Relaxed crystal structures

W3NiB3 (Cmcm), relaxed in r2SCAN+rVV10:
{"group": "Cmcm", "cell": {"a": 3.185, "b": 8.382, "c": 10.709}, "sites": [["Ni", "4a", 0, 0, 0], ["W", "4c", 0, 0.0018, 0.25], ["B", "4c", 0, 0.7087, 0.25], ["W", "8f", 0, 0.2882, 0.1081], ["B", "8f", 0, 0.5876, 0.1036]]}

NiZrTe5 (Cmcm), relaxed in r2SCAN+rVV10:
{"group": "Cmcm", "cell": {"a": 3.794, "b": 12.937, "c": 15.515}, "sites": [["Ni", "4a", 0, 0, 0], ["Zr", "4c", 0, 0.503, 0.25], ["Te", "4c", 0, 0.8336, 0.25], ["Te", "8f", 0, 0.1132, 0.134], ["Te", "8f", 0, 0.3999, 0.0745]]}

NiTiTe5 (Cmcm), no spin, relaxed in r2SCAN+rVV10:
{"group": "Cmcm", "cell": {"a": 3.682, "b": 12.923, "c": 15.25}, "sites": [["Ni", "4a", 0, 0, 0], ["Ti", "4c", 0, 0.4882, 0.25], ["Te", "4c", 0, 0.829, 0.25], ["Te", "8f", 0, 0.1011, 0.142], ["Te", "8f", 0, 0.3938, 0.0746]]}

KNa2NiSi3 (Cmcm), relaxed in r2SCAN+rVV10:
{"group": "Cmcm", "cell": {"a": 3.875, "b": 14.064, "c": 11.804}, "sites": [["K", "4a", 0, 0, 0], ["Ni", "4c", 0, 0.1036, 0.25], ["Si", "4c", 0, 0.4986, 0.25], ["Si", "8f", 0, 0.6459, 0.1483], ["Na", "8f", 0, 0.301, 0.114]]}

Na2BaNiSi3 (Cmcm), relaxed in r2SCAN+rVV10:
{"group": "Cmcm", "cell": {"a": 3.943, "b": 14.396, "c": 11.637}, "sites": [["Ba", "4a", 0, 0, 0], ["Ni", "4c", 0, 0.1072, 0.25], ["Si", "4c", 0, 0.4996, 0.25], ["Si", "8f", 0, 0.6437, 0.1462], ["Na", "8f", 0, 0.2936, 0.1158]]}

KNa2NiGe3 (Cmcm), relaxed in r2SCAN+rVV10:
{"group": "Cmcm", "cell": {"a": 3.974, "b": 14.135, "c": 11.841}, "sites": [["K", "4a", 0, 0, 0], ["Ni", "4c", 0, 0.1053, 0.25], ["Ge", "4c", 0, 0.4948, 0.25], ["Ge", "8f", 0, 0.6492, 0.1426], ["Na", "8f", 0, 0.3008, 0.1152]]}

KNa2NiSn3 (Cmcm), relaxed in r2SCAN+rVV10:
{"group": "Cmcm", "cell": {"a": 4.186, "b": 15.27, "c": 12.598}, "sites": [["K", "4a", 0, 0, 0], ["Ni", "4c", 0, 0.1039, 0.25], ["Sn", "4c", 0, 0.4866, 0.25], ["Sn", "8f", 0, 0.6493, 0.135], ["Na", "8f", 0, 0.2999, 0.1166]]}

NaLi2NiGe3 (Cmcm), relaxed in r2SCAN+rVV10:
{"group": "Cmcm", "cell": {"a": 3.88, "b": 12.702, "c": 10.617}, "sites": [["Na", "4a", 0, 0, 0], ["Ni", "4c", 0, 0.1003, 0.25], ["Ge", "4c", 0, 0.4763, 0.25], ["Ge", "8f", 0, 0.6499, 0.1299], ["Li", "8f", 0, 0.2905, 0.1142]]}

Na3NiGe3 (Cmcm), relaxed in r2SCAN+rVV10:
{"group": "Cmcm", "cell": {"a": 3.902, "b": 13.953, "c": 11.296}, "sites": [["Na", "4a", 0, 0, 0], ["Ni", "4c", 0, 0.0882, 0.25], ["Ge", "4c", 0, 0.4785, 0.25], ["Ge", "8f", 0, 0.6348, 0.1364], ["Na", "8f", 0, 0.2933, 0.1143]]}

Na3NiGe3 (Cmcm), relaxed in LDA:
{"group": "Cmcm", "cell": {"a": 3.833, "b": 13.805, "c": 11.122}, "sites": [["Na", "4a", 0, 0, 0], ["Ni", "4c", 0, 0.088, 0.25], ["Ge", "4c", 0, 0.4772, 0.25], ["Ge", "8f", 0, 0.6346, 0.1349], ["Na", "8f", 0, 0.2931, 0.1144]]}
